Relaxed structures from a DFT study of SiH4 adsorbed on W(110), with half a layer of O in threefold hollows (2×1)

They can include metastable forms and reference structures, such as a clean host or a free molecule. Learned potentials proposed many of the starting structures, and made any amorphous part.

A slab (H4O8SiW64), relaxed in r2SCAN+rVV10 with the first 32 atoms held:
77
Lattice="10.9511 0 0 -3.6504 10.3248 0 0 0 25" pbc="T T F"
W 0.913 1.291 5
W 3.65 1.291 5
W 6.388 1.291 5
W 9.126 1.291 5
W 0 3.872 5
W 2.738 3.872 5
W 5.476 3.872 5
W 8.213 3.872 5
W -0.913 6.453 5
W 1.825 6.453 5
W 4.563 6.453 5
W 7.301 6.453 5
W -1.825 9.034 5
W 0.913 9.034 5
W 3.65 9.034 5
W 6.388 9.034 5
W 0 0 7.235
W 2.738 0 7.235
W 5.476 0 7.235
W 8.213 0 7.235
W -0.913 2.581 7.235
W 1.825 2.581 7.235
W 4.563 2.581 7.235
W 7.301 2.581 7.235
W -1.825 5.162 7.235
W 0.913 5.162 7.235
W 3.65 5.162 7.235
W 6.388 5.162 7.235
W -2.738 7.744 7.235
W 0 7.744 7.235
W 2.738 7.744 7.235
W 5.476 7.744 7.235
W 2.72 3.881 9.448
W 0.903 1.299 9.5
W 3.629 1.304 9.452
W 6.378 1.302 9.494
W 9.108 1.301 9.459
W -0.017 3.886 9.506
W 5.464 3.879 9.493
W 8.198 3.883 9.472
W -0.918 6.466 9.5
W 1.812 6.465 9.452
W 4.559 6.46 9.489
W 7.293 6.458 9.482
W -1.833 9.037 9.508
W 3.638 9.045 9.491
W 6.375 9.042 9.467
W 0.897 9.052 9.452
W 3.553 5.254 11.644
W 2.639 7.842 11.649
W 5.376 0.085 11.659
W 10.84 0.102 11.669
W 1.83 2.556 11.71
W 7.308 2.561 11.721
W 4.457 2.678 11.652
W 9.941 2.653 11.672
W 0.926 5.144 11.704
W 6.399 5.144 11.749
W 9.015 5.232 11.736
W 0.014 7.726 11.694
W 5.449 7.715 11.701
W 8.111 7.815 11.722
W -0.897 10.309 11.708
W 4.558 10.315 11.704
H 6.955 8.76 12.829
O 1.356 0.917 12.863
O 6.793 0.91 12.854
O 5.865 3.441 12.867
O 0.407 3.491 12.856
O -0.393 6.099 12.882
O 4.941 6.062 12.862
O -1.324 8.682 12.865
O 4.074 8.666 12.856
Si 7.98 5.763 14.113
H 8.198 7.186 14.506
H 6.618 5.397 14.575
H 8.952 4.895 14.831

A slab (H4O8SiW64), relaxed in r2SCAN+rVV10 with the first 32 atoms held:
77
Lattice="10.9511 0 0 -3.6504 10.3248 0 0 0 25" pbc="T T F"
W 0.913 1.291 5
W 3.65 1.291 5
W 6.388 1.291 5
W 9.126 1.291 5
W 0 3.872 5
W 2.738 3.872 5
W 5.476 3.872 5
W 8.213 3.872 5
W -0.913 6.453 5
W 1.825 6.453 5
W 4.563 6.453 5
W 7.301 6.453 5
W -1.825 9.034 5
W 0.913 9.034 5
W 3.65 9.034 5
W 6.388 9.034 5
W 0 0 7.235
W 2.738 0 7.235
W 5.476 0 7.235
W 8.213 0 7.235
W -0.913 2.581 7.235
W 1.825 2.581 7.235
W 4.563 2.581 7.235
W 7.301 2.581 7.235
W -1.825 5.162 7.235
W 0.913 5.162 7.235
W 3.65 5.162 7.235
W 6.388 5.162 7.235
W -2.738 7.744 7.235
W 0 7.744 7.235
W 2.738 7.744 7.235
W 5.476 7.744 7.235
W 3.639 1.31 9.446
W 2.72 3.879 9.447
W 0.896 9.055 9.45
W 0.898 1.302 9.501
W 6.382 1.296 9.495
W 9.112 1.299 9.463
W -0.023 3.884 9.512
W 5.468 3.88 9.486
W 8.203 3.88 9.475
W -0.925 6.479 9.514
W 1.808 6.465 9.451
W 4.56 6.462 9.489
W 7.296 6.458 9.476
W 3.643 9.044 9.496
W 6.382 9.04 9.468
W -1.82 9.056 9.487
W 4.459 2.671 11.644
W 3.535 5.234 11.645
W 5.388 0.085 11.65
W 10.856 0.088 11.666
W 1.839 2.55 11.704
W 7.29 2.547 11.706
W 9.946 2.663 11.702
W 0.928 5.134 11.703
W 6.345 5.125 11.699
W 0.004 7.704 11.697
W 5.452 7.72 11.703
W 2.628 7.832 11.651
W 8.089 7.801 11.736
W -0.899 10.286 11.696
W 4.585 10.299 11.721
W 8.996 5.242 11.791
O 4.934 6.068 12.843
O 1.337 0.896 12.85
O 6.805 0.879 12.861
O 0.48 3.469 12.87
O 5.89 3.454 12.862
H 8.869 3.637 12.908
O -0.321 6.084 12.918
O 4.056 8.645 12.853
O -1.287 8.7 12.881
H 7.423 7.76 13.514
Si 7.981 6.255 13.924
H 6.718 5.849 14.594
H -1.955 6.517 14.974

A slab (H4O8SiW64), relaxed in r2SCAN+rVV10 with the first 32 atoms held:
77
Lattice="10.9511 0 0 -3.6504 10.3248 0 0 0 25" pbc="T T F"
W 0.913 1.291 5
W 3.65 1.291 5
W 6.388 1.291 5
W 9.126 1.291 5
W 0 3.872 5
W 2.738 3.872 5
W 5.476 3.872 5
W 8.213 3.872 5
W -0.913 6.453 5
W 1.825 6.453 5
W 4.563 6.453 5
W 7.301 6.453 5
W -1.825 9.034 5
W 0.913 9.034 5
W 3.65 9.034 5
W 6.388 9.034 5
W 0 0 7.235
W 2.738 0 7.235
W 5.476 0 7.235
W 8.213 0 7.235
W -0.913 2.581 7.235
W 1.825 2.581 7.235
W 4.563 2.581 7.235
W 7.301 2.581 7.235
W -1.825 5.162 7.235
W 0.913 5.162 7.235
W 3.65 5.162 7.235
W 6.388 5.162 7.235
W -2.738 7.744 7.235
W 0 7.744 7.235
W 2.738 7.744 7.235
W 5.476 7.744 7.235
W 9.108 1.3 9.448
W 0.901 1.298 9.493
W 3.635 1.302 9.472
W 6.371 1.305 9.506
W -0.004 3.878 9.49
W 2.73 3.877 9.482
W 5.47 3.885 9.5
W 8.2 3.884 9.452
W -0.925 6.464 9.491
W 1.812 6.461 9.467
W 4.555 6.456 9.508
W 7.285 6.471 9.451
W -1.836 9.046 9.494
W 0.894 9.045 9.459
W 3.641 9.043 9.5
W 6.367 9.047 9.452
W 9.942 2.673 11.645
W 9.027 5.261 11.649
W 5.378 0.071 11.672
W 10.846 0.097 11.652
W 1.837 2.563 11.749
W 7.314 2.562 11.705
W 4.451 2.65 11.737
W 0.887 5.134 11.701
W 6.402 5.144 11.695
W 3.549 5.234 11.721
W -0.004 7.734 11.704
W 5.491 7.727 11.707
W 2.627 7.845 11.669
W 8.114 7.829 11.659
W -0.905 10.304 11.721
W 4.568 10.299 11.71
H 2.392 6.179 12.828
O 1.302 0.86 12.867
O 6.795 0.91 12.856
O 0.379 3.481 12.863
O 5.994 3.518 12.882
O -0.49 6.085 12.856
O 5.064 6.101 12.864
O -1.42 8.654 12.854
O 4.093 8.661 12.863
Si 3.415 3.176 14.12
H 3.642 4.598 14.509
H 2.058 2.811 14.596
H 4.394 2.306 14.826

A slab (H4O8SiW64), relaxed in r2SCAN+rVV10 with the first 32 atoms held:
77
Lattice="10.9511 0 0 -3.6504 10.3248 0 0 0 25" pbc="T T F"
W 0.913 1.291 5
W 3.65 1.291 5
W 6.388 1.291 5
W 9.126 1.291 5
W 0 3.872 5
W 2.738 3.872 5
W 5.476 3.872 5
W 8.213 3.872 5
W -0.913 6.453 5
W 1.825 6.453 5
W 4.563 6.453 5
W 7.301 6.453 5
W -1.825 9.034 5
W 0.913 9.034 5
W 3.65 9.034 5
W 6.388 9.034 5
W 0 0 7.235
W 2.738 0 7.235
W 5.476 0 7.235
W 8.213 0 7.235
W -0.913 2.581 7.235
W 1.825 2.581 7.235
W 4.563 2.581 7.235
W 7.301 2.581 7.235
W -1.825 5.162 7.235
W 0.913 5.162 7.235
W 3.65 5.162 7.235
W 6.388 5.162 7.235
W -2.738 7.744 7.235
W 0 7.744 7.235
W 2.738 7.744 7.235
W 5.476 7.744 7.235
W 2.721 3.893 9.45
W 1.814 6.473 9.446
W 0.895 9.042 9.447
W 0.901 1.316 9.514
W 3.633 1.303 9.451
W 6.385 1.299 9.489
W 9.121 1.296 9.477
W 0.005 3.894 9.486
W 5.468 3.882 9.496
W 8.207 3.878 9.468
W -0.927 6.465 9.501
W 4.557 6.459 9.495
W 7.287 6.461 9.462
W -1.849 9.047 9.512
W 3.643 9.043 9.486
W 6.378 9.043 9.475
W 5.36 0.072 11.645
W 2.633 7.834 11.644
W 1.829 2.542 11.697
W 7.277 2.558 11.703
W 9.914 2.639 11.735
W 4.452 2.669 11.651
W 0.925 5.124 11.696
W 6.41 5.138 11.721
W 3.563 5.248 11.65
W 9.03 5.251 11.666
W 0.013 7.713 11.704
W 5.464 7.71 11.706
W 8.121 7.825 11.701
W -0.898 10.297 11.703
W 4.521 10.288 11.7
W 10.821 0.081 11.792
O 6.759 0.906 12.843
O -0.488 6.059 12.85
O 1.504 0.921 12.918
O 0.538 3.538 12.881
O 5.881 3.483 12.853
O 4.98 6.042 12.861
O -1.347 8.632 12.87
O 4.064 8.617 12.862
H 7.041 8.793 12.909
H 9.249 2.6 13.512
Si 9.8 1.094 13.922
H 8.538 0.693 14.594
H -0.134 1.356 14.971

A slab (H4O8SiW64), relaxed in r2SCAN+rVV10 with the first 32 atoms held:
77
Lattice="10.9511 0 0 -3.6504 10.3248 0 0 0 25" pbc="T T F"
W 0.913 1.291 5
W 3.65 1.291 5
W 6.388 1.291 5
W 9.126 1.291 5
W 0 3.872 5
W 2.738 3.872 5
W 5.476 3.872 5
W 8.213 3.872 5
W -0.913 6.453 5
W 1.825 6.453 5
W 4.563 6.453 5
W 7.301 6.453 5
W -1.825 9.034 5
W 0.913 9.034 5
W 3.65 9.034 5
W 6.388 9.034 5
W 0 0 7.235
W 2.738 0 7.235
W 5.476 0 7.235
W 8.213 0 7.235
W -0.913 2.581 7.235
W 1.825 2.581 7.235
W 4.563 2.581 7.235
W 7.301 2.581 7.235
W -1.825 5.162 7.235
W 0.913 5.162 7.235
W 3.65 5.162 7.235
W 6.388 5.162 7.235
W -2.738 7.744 7.235
W 0 7.744 7.235
W 2.738 7.744 7.235
W 5.476 7.744 7.235
W 0.903 1.301 9.499
W 3.632 1.302 9.461
W 6.378 1.3 9.499
W 9.107 1.302 9.46
W -0.01 3.882 9.5
W 2.719 3.883 9.462
W 5.467 3.881 9.5
W 8.195 3.882 9.46
W -0.923 6.463 9.5
W 1.807 6.464 9.461
W 4.554 6.462 9.5
W 7.283 6.465 9.46
W -1.835 9.043 9.501
W 0.894 9.045 9.461
W 3.641 9.043 9.499
W 6.37 9.046 9.46
W 5.377 0.083 11.663
W 10.852 0.086 11.66
W 1.84 2.556 11.718
W 7.316 2.556 11.716
W 4.463 2.663 11.664
W 9.94 2.664 11.664
W 0.929 5.137 11.719
W 6.404 5.137 11.714
W 3.549 5.244 11.664
W 9.029 5.245 11.662
W 0.016 7.718 11.718
W 5.49 7.722 11.714
W 2.638 7.826 11.664
W 8.114 7.828 11.663
W -0.897 10.3 11.718
W 4.579 10.3 11.717
O 1.334 0.907 12.857
O 6.81 0.907 12.857
O 0.421 3.488 12.859
O 5.897 3.488 12.854
O -0.493 6.07 12.859
O 4.987 6.07 12.857
O -1.402 8.651 12.857
O 4.073 8.651 12.857
H 6.867 7.84 14.512
H 7.318 5.489 14.767
Si 6.791 6.691 15.462
H 5.384 6.473 15.86
H 7.628 6.986 16.648

A slab (H4O8SiW64), relaxed in r2SCAN+rVV10 with the first 32 atoms held:
77
Lattice="10.9511 0 0 -3.6504 10.3248 0 0 0 25" pbc="T T F"
W 0.913 1.291 5
W 3.65 1.291 5
W 6.388 1.291 5
W 9.126 1.291 5
W 0 3.872 5
W 2.738 3.872 5
W 5.476 3.872 5
W 8.213 3.872 5
W -0.913 6.453 5
W 1.825 6.453 5
W 4.563 6.453 5
W 7.301 6.453 5
W -1.825 9.034 5
W 0.913 9.034 5
W 3.65 9.034 5
W 6.388 9.034 5
W 0 0 7.235
W 2.738 0 7.235
W 5.476 0 7.235
W 8.213 0 7.235
W -0.913 2.581 7.235
W 1.825 2.581 7.235
W 4.563 2.581 7.235
W 7.301 2.581 7.235
W -1.825 5.162 7.235
W 0.913 5.162 7.235
W 3.65 5.162 7.235
W 6.388 5.162 7.235
W -2.738 7.744 7.235
W 0 7.744 7.235
W 2.738 7.744 7.235
W 5.476 7.744 7.235
W 0.9 1.301 9.502
W 3.631 1.304 9.462
W 6.379 1.3 9.497
W 9.108 1.3 9.459
W -0.016 3.888 9.506
W 2.718 3.881 9.459
W 5.466 3.879 9.497
W 8.2 3.885 9.469
W -0.918 6.465 9.5
W 1.807 6.465 9.458
W 4.555 6.462 9.495
W 7.291 6.461 9.467
W -1.833 9.047 9.497
W 3.641 9.043 9.498
W 6.37 9.045 9.458
W 0.896 9.054 9.454
W 5.376 0.082 11.661
W 10.852 0.081 11.668
W 7.309 2.547 11.707
W 1.836 2.554 11.718
W 4.457 2.662 11.664
W 9.938 2.656 11.665
W 0.925 5.134 11.71
W 6.372 5.133 11.698
W 3.539 5.246 11.66
W 8.997 5.218 11.735
W 0.015 7.717 11.704
W 5.492 7.718 11.716
W 2.644 7.827 11.657
W 8.117 7.832 11.65
W -0.899 10.3 11.717
W 4.579 10.296 11.715
O 1.329 0.902 12.861
O 6.808 0.899 12.854
O 0.423 3.481 12.865
O 5.911 3.484 12.858
O -0.405 6.106 12.882
O 4.983 6.063 12.857
O -1.397 8.649 12.854
O 4.071 8.647 12.857
H 8.345 4.868 13.583
Si 8.812 5.36 14.965
H -2.104 6.833 14.983
H -0.849 4.718 15.271
H 7.721 4.841 15.825

A slab (H4O8SiW64), relaxed in r2SCAN+rVV10 with the first 32 atoms held:
77
Lattice="10.9511 0 0 -3.6504 10.3248 0 0 0 25" pbc="T T F"
W 0.913 1.291 5
W 3.65 1.291 5
W 6.388 1.291 5
W 9.126 1.291 5
W 0 3.872 5
W 2.738 3.872 5
W 5.476 3.872 5
W 8.213 3.872 5
W -0.913 6.453 5
W 1.825 6.453 5
W 4.563 6.453 5
W 7.301 6.453 5
W -1.825 9.034 5
W 0.913 9.034 5
W 3.65 9.034 5
W 6.388 9.034 5
W 0 0 7.235
W 2.738 0 7.235
W 5.476 0 7.235
W 8.213 0 7.235
W -0.913 2.581 7.235
W 1.825 2.581 7.235
W 4.563 2.581 7.235
W 7.301 2.581 7.235
W -1.825 5.162 7.235
W 0.913 5.162 7.235
W 3.65 5.162 7.235
W 6.388 5.162 7.235
W -2.738 7.744 7.235
W 0 7.744 7.235
W 2.738 7.744 7.235
W 5.476 7.744 7.235
W 9.115 1.31 9.446
W 8.195 3.879 9.447
W 6.372 9.055 9.45
W 0.906 1.297 9.495
W 3.637 1.299 9.462
W 6.373 1.303 9.501
W -0.008 3.88 9.486
W 2.727 3.881 9.475
W 5.452 3.884 9.512
W -0.916 6.462 9.489
W 1.82 6.459 9.476
W 4.551 6.479 9.514
W 7.283 6.465 9.451
W -1.833 9.045 9.496
W 0.906 9.04 9.468
W 3.655 9.056 9.487
W 9.934 2.671 11.644
W 9.01 5.234 11.645
W 5.38 0.088 11.666
W 10.863 0.085 11.651
W 1.814 2.547 11.706
W 7.314 2.55 11.704
W 4.47 2.663 11.702
W 0.87 5.125 11.699
W 6.403 5.134 11.703
W -0.023 7.72 11.703
W 5.479 7.704 11.697
W 2.613 7.801 11.736
W 8.103 7.832 11.651
W -0.891 10.3 11.721
W 4.576 10.286 11.696
W 3.52 5.242 11.791
O -0.542 6.068 12.843
O 1.329 0.879 12.861
O 6.812 0.896 12.85
O 0.415 3.454 12.862
O 5.955 3.47 12.87
H 3.397 3.64 12.909
O 5.154 6.085 12.918
O -1.419 8.645 12.853
O 4.188 8.7 12.88
H 1.945 7.758 13.514
Si 2.503 6.253 13.923
H 1.241 5.848 14.594
H 3.523 6.512 14.969

A slab (H4O8SiW64), relaxed in r2SCAN+rVV10 with the first 32 atoms held:
77
Lattice="10.9511 0 0 -3.6504 10.3248 0 0 0 25" pbc="T T F"
W 0.913 1.291 5
W 3.65 1.291 5
W 6.388 1.291 5
W 9.126 1.291 5
W 0 3.872 5
W 2.738 3.872 5
W 5.476 3.872 5
W 8.213 3.872 5
W -0.913 6.453 5
W 1.825 6.453 5
W 4.563 6.453 5
W 7.301 6.453 5
W -1.825 9.034 5
W 0.913 9.034 5
W 3.65 9.034 5
W 6.388 9.034 5
W 0 0 7.235
W 2.738 0 7.235
W 5.476 0 7.235
W 8.213 0 7.235
W -0.913 2.581 7.235
W 1.825 2.581 7.235
W 4.563 2.581 7.235
W 7.301 2.581 7.235
W -1.825 5.162 7.235
W 0.913 5.162 7.235
W 3.65 5.162 7.235
W 6.388 5.162 7.235
W -2.738 7.744 7.235
W 0 7.744 7.235
W 2.738 7.744 7.235
W 5.476 7.744 7.235
W 3.639 1.311 9.446
W 2.72 3.879 9.447
W 0.896 9.055 9.45
W 0.898 1.303 9.501
W 6.382 1.297 9.495
W 9.112 1.299 9.463
W -0.023 3.884 9.512
W 5.468 3.88 9.486
W 8.203 3.881 9.475
W -0.925 6.478 9.515
W 1.807 6.465 9.451
W 4.56 6.462 9.489
W 7.295 6.459 9.476
W 3.643 9.044 9.496
W 6.381 9.041 9.468
W -1.82 9.056 9.486
W 4.459 2.671 11.644
W 3.534 5.234 11.645
W 5.388 0.085 11.65
W 10.856 0.088 11.666
W 1.838 2.55 11.704
W 7.29 2.547 11.707
W 9.946 2.662 11.702
W 0.928 5.134 11.703
W 6.345 5.125 11.699
W 0.003 7.704 11.697
W 5.452 7.72 11.703
W 2.627 7.832 11.651
W 8.088 7.801 11.735
W -0.899 10.286 11.696
W 4.585 10.3 11.721
W 8.996 5.242 11.792
O 1.337 0.896 12.85
O 4.933 6.068 12.843
O 6.805 0.879 12.861
O 0.479 3.469 12.87
O 5.89 3.454 12.862
H 8.865 3.631 12.906
O -0.322 6.084 12.918
O 4.056 8.645 12.853
O -1.287 8.701 12.881
H 7.421 7.764 13.513
Si 7.975 6.257 13.923
H 6.712 5.853 14.592
H -1.961 6.517 14.974

A slab (H4O8SiW64), relaxed in r2SCAN+rVV10 with the first 32 atoms held:
77
Lattice="10.9511 0 0 -3.6504 10.3248 0 0 0 25" pbc="T T F"
W 0.913 1.291 5
W 3.65 1.291 5
W 6.388 1.291 5
W 9.126 1.291 5
W 0 3.872 5
W 2.738 3.872 5
W 5.476 3.872 5
W 8.213 3.872 5
W -0.913 6.453 5
W 1.825 6.453 5
W 4.563 6.453 5
W 7.301 6.453 5
W -1.825 9.034 5
W 0.913 9.034 5
W 3.65 9.034 5
W 6.388 9.034 5
W 0 0 7.235
W 2.738 0 7.235
W 5.476 0 7.235
W 8.213 0 7.235
W -0.913 2.581 7.235
W 1.825 2.581 7.235
W 4.563 2.581 7.235
W 7.301 2.581 7.235
W -1.825 5.162 7.235
W 0.913 5.162 7.235
W 3.65 5.162 7.235
W 6.388 5.162 7.235
W -2.738 7.744 7.235
W 0 7.744 7.235
W 2.738 7.744 7.235
W 5.476 7.744 7.235
W 0.903 1.3 9.499
W 3.633 1.302 9.461
W 6.379 1.301 9.5
W 9.108 1.303 9.462
W -0.008 3.881 9.5
W 2.72 3.883 9.46
W 5.466 3.882 9.501
W 8.196 3.883 9.461
W -0.922 6.463 9.499
W 1.807 6.465 9.459
W 4.554 6.463 9.498
W 7.283 6.464 9.461
W -1.835 9.044 9.499
W 0.895 9.045 9.461
W 3.641 9.044 9.5
W 6.37 9.046 9.461
W 5.378 0.085 11.664
W 10.853 0.084 11.663
W 1.842 2.556 11.716
W 7.318 2.557 11.718
W 4.466 2.662 11.665
W 9.941 2.664 11.664
W 0.926 5.138 11.712
W 6.405 5.138 11.717
W 3.55 5.245 11.659
W 9.026 5.246 11.664
W 0.015 7.719 11.716
W 5.492 7.72 11.715
W 2.639 7.826 11.662
W 8.115 7.828 11.663
W -0.897 10.3 11.716
W 4.58 10.301 11.718
O 1.335 0.908 12.856
O 6.81 0.908 12.857
O 0.425 3.491 12.855
O 5.897 3.489 12.857
O -0.487 6.071 12.856
O 4.99 6.071 12.857
O -1.403 8.652 12.856
O 4.073 8.652 12.856
H 2.435 6.289 14.539
H 3.834 4.412 15.119
Si 3.337 5.73 15.586
H 4.466 6.66 15.806
H 2.563 5.555 16.838

A slab (H4O8SiW64), relaxed in rev-vdW-DF2 with the first 32 atoms held:
77
Lattice="10.9873 0 0 -3.6624 10.3589 0 0 0 25.0825" pbc="T T F"
W 0.916 1.295 5.017
W 3.662 1.295 5.017
W 6.409 1.295 5.017
W 9.156 1.295 5.017
W 0 3.885 5.017
W 2.747 3.885 5.017
W 5.494 3.885 5.017
W 8.24 3.885 5.017
W -0.916 6.474 5.017
W 1.831 6.474 5.017
W 4.578 6.474 5.017
W 7.325 6.474 5.017
W -1.831 9.064 5.017
W 0.916 9.064 5.017
W 3.662 9.064 5.017
W 6.409 9.064 5.017
W 0 0 7.259
W 2.747 0 7.259
W 5.494 0 7.259
W 8.24 0 7.259
W -0.916 2.59 7.259
W 1.831 2.59 7.259
W 4.578 2.59 7.259
W 7.325 2.59 7.259
W -1.831 5.179 7.259
W 0.916 5.179 7.259
W 3.662 5.179 7.259
W 6.409 5.179 7.259
W -2.747 7.77 7.259
W 0 7.77 7.259
W 2.747 7.77 7.259
W 5.494 7.77 7.259
W 0.902 1.305 9.53
W 3.643 1.31 9.49
W 6.399 1.304 9.526
W 9.137 1.306 9.489
W -0.018 3.902 9.536
W 2.727 3.895 9.487
W 5.483 3.892 9.525
W 8.226 3.899 9.496
W -0.922 6.485 9.53
W 1.813 6.488 9.487
W 4.569 6.484 9.524
W 7.314 6.484 9.494
W -1.84 9.077 9.526
W 0.898 9.085 9.483
W 3.652 9.073 9.527
W 6.39 9.077 9.486
W 5.389 0.089 11.699
W 10.883 0.09 11.705
W 1.837 2.567 11.748
W 7.328 2.562 11.742
W 4.468 2.676 11.7
W 9.966 2.674 11.704
W 0.922 5.156 11.742
W 6.386 5.153 11.726
W 3.546 5.27 11.698
W 0.009 7.747 11.737
W 5.505 7.748 11.746
W 2.648 7.861 11.694
W 8.141 7.868 11.684
W -0.908 10.338 11.749
W 4.589 10.335 11.747
W 9.025 5.238 11.772
O 1.337 0.91 12.906
O 6.833 0.907 12.9
O 0.433 3.496 12.909
O 5.928 3.499 12.902
O -0.408 6.128 12.926
O 5.002 6.088 12.9
O -1.401 8.679 12.899
O 4.088 8.68 12.901
H 8.244 5.116 13.602
Si 8.858 5.189 15.032
H -0.88 4.399 15.123
H -1.953 6.633 15.323
H 7.759 4.589 15.839

A slab (H4O8SiW64), relaxed in vdW-DF2 with the first 32 atoms held:
77
Lattice="11.2424 0 0 -3.7475 10.5994 0 0 0 25.665" pbc="T T F"
W 0.937 1.325 5.133
W 3.747 1.325 5.133
W 6.558 1.325 5.133
W 9.369 1.325 5.133
W 0 3.975 5.133
W 2.811 3.975 5.133
W 5.622 3.975 5.133
W 8.431 3.975 5.133
W -0.937 6.625 5.133
W 1.873 6.625 5.133
W 4.684 6.625 5.133
W 7.495 6.625 5.133
W -1.874 9.274 5.133
W 0.937 9.274 5.133
W 3.747 9.274 5.133
W 6.558 9.274 5.133
W 0 0 7.428
W 2.811 0 7.428
W 5.622 0 7.428
W 8.431 0 7.428
W -0.937 2.65 7.428
W 1.873 2.65 7.428
W 4.684 2.65 7.428
W 7.495 2.65 7.428
W -1.874 5.299 7.428
W 0.937 5.299 7.428
W 3.747 5.299 7.428
W 6.558 5.299 7.428
W -2.811 7.95 7.428
W 0 7.95 7.428
W 2.811 7.95 7.428
W 5.622 7.95 7.428
W 3.728 1.338 9.712
W 9.349 1.337 9.711
W 2.791 3.987 9.711
W 8.413 3.988 9.711
W 1.855 6.638 9.711
W 7.476 6.638 9.711
W 0.918 9.289 9.711
W 6.539 9.288 9.711
W 0.928 1.335 9.754
W 6.55 1.335 9.754
W -0.008 3.985 9.753
W 5.613 3.985 9.753
W -0.946 6.634 9.754
W 4.676 6.635 9.753
W -1.882 9.285 9.753
W 3.739 9.284 9.753
W 5.506 0.091 11.975
W 11.127 0.091 11.976
W 1.902 2.62 12.028
W 7.524 2.619 12.025
W 4.568 2.741 11.975
W 10.19 2.74 11.973
W 0.966 5.269 12.025
W 6.584 5.269 12.024
W 3.631 5.391 11.975
W 9.249 5.388 11.974
W 0.03 7.921 12.025
W 5.651 7.919 12.027
W 2.696 8.041 11.974
W 8.317 8.041 11.973
W -0.908 10.57 12.027
W 4.714 10.569 12.027
O 1.375 0.924 13.181
O 6.997 0.924 13.179
O 0.436 3.574 13.181
O 6.063 3.575 13.179
O -0.491 6.229 13.177
O 5.124 6.223 13.179
O -1.434 8.874 13.179
O 4.186 8.873 13.18
H 8.821 4.865 15.104
H -1.95 7.114 15.836
H -0.296 5.363 16.141
Si -1.739 5.682 16.14
H 8.915 5.36 17.459

A slab (H4O8SiW64), relaxed in RPBE with the first 32 atoms held:
77
Lattice="11.0749 0 0 -3.6916 10.4415 0 0 0 25.2825" pbc="T T F"
W 0.923 1.306 5.056
W 3.691 1.306 5.056
W 6.46 1.306 5.056
W 9.229 1.306 5.056
W 0 3.916 5.056
W 2.769 3.916 5.056
W 5.538 3.916 5.056
W 8.306 3.916 5.056
W -0.923 6.526 5.056
W 1.846 6.526 5.056
W 4.615 6.526 5.056
W 7.383 6.526 5.056
W -1.846 9.136 5.056
W 0.923 9.136 5.056
W 3.691 9.136 5.056
W 6.46 9.136 5.056
W 0 0 7.317
W 2.769 0 7.317
W 5.538 0 7.317
W 8.306 0 7.317
W -0.923 2.61 7.317
W 1.846 2.61 7.317
W 4.615 2.61 7.317
W 7.384 2.61 7.317
W -1.846 5.22 7.317
W 0.923 5.22 7.317
W 3.691 5.22 7.317
W 6.46 5.22 7.317
W -2.769 7.831 7.317
W 0 7.831 7.317
W 2.769 7.831 7.317
W 5.538 7.831 7.317
W 0.913 1.315 9.606
W 3.672 1.318 9.567
W 6.45 1.315 9.606
W 9.21 1.318 9.567
W -0.01 3.926 9.606
W 2.75 3.928 9.567
W 5.527 3.926 9.605
W 8.287 3.928 9.567
W -0.933 6.536 9.605
W 1.827 6.539 9.567
W 4.604 6.536 9.605
W 7.364 6.539 9.567
W -1.856 9.147 9.606
W 0.904 9.149 9.567
W 3.681 9.146 9.606
W 6.441 9.149 9.567
W 5.436 0.091 11.789
W 10.973 0.091 11.789
W 1.857 2.587 11.842
W 7.394 2.587 11.843
W 4.513 2.701 11.789
W 10.05 2.701 11.789
W 0.934 5.197 11.842
W 6.471 5.197 11.842
W 3.59 5.312 11.789
W 9.128 5.311 11.789
W 0.011 7.808 11.842
W 5.548 7.808 11.842
W 2.667 7.922 11.789
W 8.205 7.922 11.789
W -0.912 10.418 11.843
W 4.625 10.418 11.843
O 1.357 0.915 13.006
O 6.895 0.915 13.006
O 0.435 3.525 13.007
O 5.972 3.525 13.005
O -0.488 6.135 13.005
O 5.049 6.135 13.005
O -1.411 8.746 13.005
O 4.126 8.746 13.006
H 0.764 5.171 16.644
H -1.067 3.558 16.651
H 1.244 2.78 16.759
Si 0.298 3.857 17.181
H 0.248 3.919 18.673

A slab (H4O8SiW64), relaxed in rev-vdW-DF2 with the first 32 atoms held:
77
Lattice="10.9873 0 0 -3.6624 10.3589 0 0 0 25.0825" pbc="T T F"
W 0.916 1.295 5.017
W 3.662 1.295 5.017
W 6.409 1.295 5.017
W 9.156 1.295 5.017
W 0 3.885 5.017
W 2.747 3.885 5.017
W 5.494 3.885 5.017
W 8.24 3.885 5.017
W -0.916 6.474 5.017
W 1.831 6.474 5.017
W 4.578 6.474 5.017
W 7.325 6.474 5.017
W -1.831 9.064 5.017
W 0.916 9.064 5.017
W 3.662 9.064 5.017
W 6.409 9.064 5.017
W 0 0 7.259
W 2.747 0 7.259
W 5.494 0 7.259
W 8.24 0 7.259
W -0.916 2.59 7.259
W 1.831 2.59 7.259
W 4.578 2.59 7.259
W 7.325 2.59 7.259
W -1.831 5.179 7.259
W 0.916 5.179 7.259
W 3.662 5.179 7.259
W 6.409 5.179 7.259
W -2.747 7.77 7.259
W 0 7.77 7.259
W 2.747 7.77 7.259
W 5.494 7.77 7.259
W 0.899 1.308 9.532
W 3.65 1.317 9.474
W 6.403 1.3 9.524
W 9.141 1.303 9.492
W -0.025 3.897 9.541
W 2.728 3.894 9.476
W 5.486 3.892 9.515
W 8.23 3.893 9.502
W -0.929 6.5 9.542
W 1.812 6.488 9.48
W 4.575 6.482 9.519
W 7.32 6.482 9.505
W -1.829 9.085 9.516
W 0.898 9.087 9.479
W 3.654 9.074 9.526
W 6.402 9.072 9.498
W 5.4 0.095 11.687
W 10.888 0.094 11.705
W 1.841 2.563 11.737
W 7.307 2.56 11.74
W 4.468 2.687 11.683
W 9.978 2.675 11.738
W 6.362 5.146 11.731
W 0.924 5.154 11.735
W 3.54 5.259 11.684
W -0.004 7.734 11.729
W 5.464 7.748 11.733
W 2.63 7.864 11.688
W -0.908 10.325 11.727
W 9.024 5.263 11.823
W 8.11 7.831 11.776
W 4.595 10.338 11.753
O 1.346 0.902 12.895
O 6.83 0.886 12.906
O 0.484 3.485 12.915
O 5.908 3.471 12.907
H 8.898 3.654 12.947
O 4.954 6.091 12.888
O -1.295 8.734 12.923
O 4.07 8.676 12.896
O -0.326 6.111 12.96
H 7.462 7.775 13.575
Si 8.012 6.265 13.98
H 6.748 5.844 14.658
H -1.945 6.523 15.03
